Crystal record: RaGa2H6 (R3m)

RaGa2H6 was derived from RaB2H6 (R3m; itself a constructed crystal) by replacing B by Ga.

Structure relaxed by r2SCAN in our DFT code. Also run on that structure: the hybrid HSE06 (our DFT code). Relaxed separately: PBEsol (our DFT code).

Computing times, on virtual CPUs of a shared AMD EPYC server
Method | k-points | One run
r2SCAN (our DFT code) | 7×7×7 | 64 s on 1 CPU
PBEsol (our DFT code) | 7×7×7 | 45 s on 1 CPU
r2SCAN+SOC (our DFT code) | 7×7×7 | 83 s on 2 CPUs
HSE06 (our DFT code) | 3×3×3 | 54 s on 1 CPU
DD-RSH-CAM (our DFT code) | 4×4×4 | 72 s on 2 CPUs
HSE06+BSE (VASP) | 6×6×6 | not given
One run is the wall time to compute the 9-atom cell from scratch, at fixed geometry with those k-points, plus any analysis of its bands, orbitals and charges, which differs between methods. One run of DD-RSH-CAM (our DFT code) leaves out the run for its permittivity. Semilocal runs correct the energies, forces and stresses of HSE06 (our DFT code) for a coarse k-mesh, and a single run's time leaves them out. The time of a method with +BSE in its name includes its semilocal bands and screening, but not the run whose gap it borrows.

The cell's proportions changed by 26% as it relaxed. Spin-orbit coupling is left out of the properties listed below, though the crystal holds Ra. The HSE06 k-mesh is coarse, which can put its gap about 0.05 eV off.

data_RaGa2H6
_symmetry_space_group_name_H-M 'R3m'
_symmetry_Int_Tables_number 160
_cell_length_a 5.426
_cell_length_b 5.426
_cell_length_c 18.739
_cell_angle_alpha 90
_cell_angle_beta 90
_cell_angle_gamma 120
loop_
_atom_site_label
_atom_site_fract_x
_atom_site_fract_y
_atom_site_fract_z
H1 0.0132 0.5066 0.0905
H2 0.1594 0.3188 0.2354
Ga1 0 0 0.2629
Ga2 0 0 0.3974
Ra1 0 0 0.9969

Band gap (eV): r2SCAN gives 3.10, HSE06 gives 3.48, PBEsol gives 2.56
Formation energy (eV/atom): r2SCAN gives −0.147, PBEsol gives −0.098
Volume per atom (Å³): r2SCAN gives 17.70, PBEsol gives 16.62
Harmonic-mean electron mass (m_e): HSE06 gives 0.630
Long-wavelength refractive index: r2SCAN gives 1.85, PBEsol gives 2.00

In r2SCAN the gap is nearly direct; the valence edge is mainly Ga p and H s; the conduction edge is mainly Ga s and Ra s. The hybrid DD-RSH-CAM in our DFT code disagrees on the band gap, giving 4.52 eV. Excitons were added by the Bethe-Salpeter equation (HSE06+BSE, in VASP), on r2SCAN bands moved rigidly to the gap of HSE06. In tests, such excitons' binding energies lay 10 to 90% above those of published calculations. The ions are held still. In a polar crystal their screening weakens the real binding, at times severalfold if it is well under 1 eV. The equation's k-mesh and limited bands can put its refractive index 5% off, or 10% near the absorption edge. HSE06's gap is often 1 to 3 eV too narrow in a wide-gap crystal, and about 1 eV in a thin film, which puts the excitons too low by as much, and an index up to 15% too high. In HSE06+BSE, the lowest direct exciton's binding energy is 0.76 eV, the lowest bright exciton's energy is 2.73 eV and the mean refractive index at 589 nm is 2.20. The binding energy counts from the smallest direct gap, and that exciton is bright.

At 0 K, r2SCAN finds it unstable, with imaginary vibration at the zone centre (down to 273i cm⁻¹).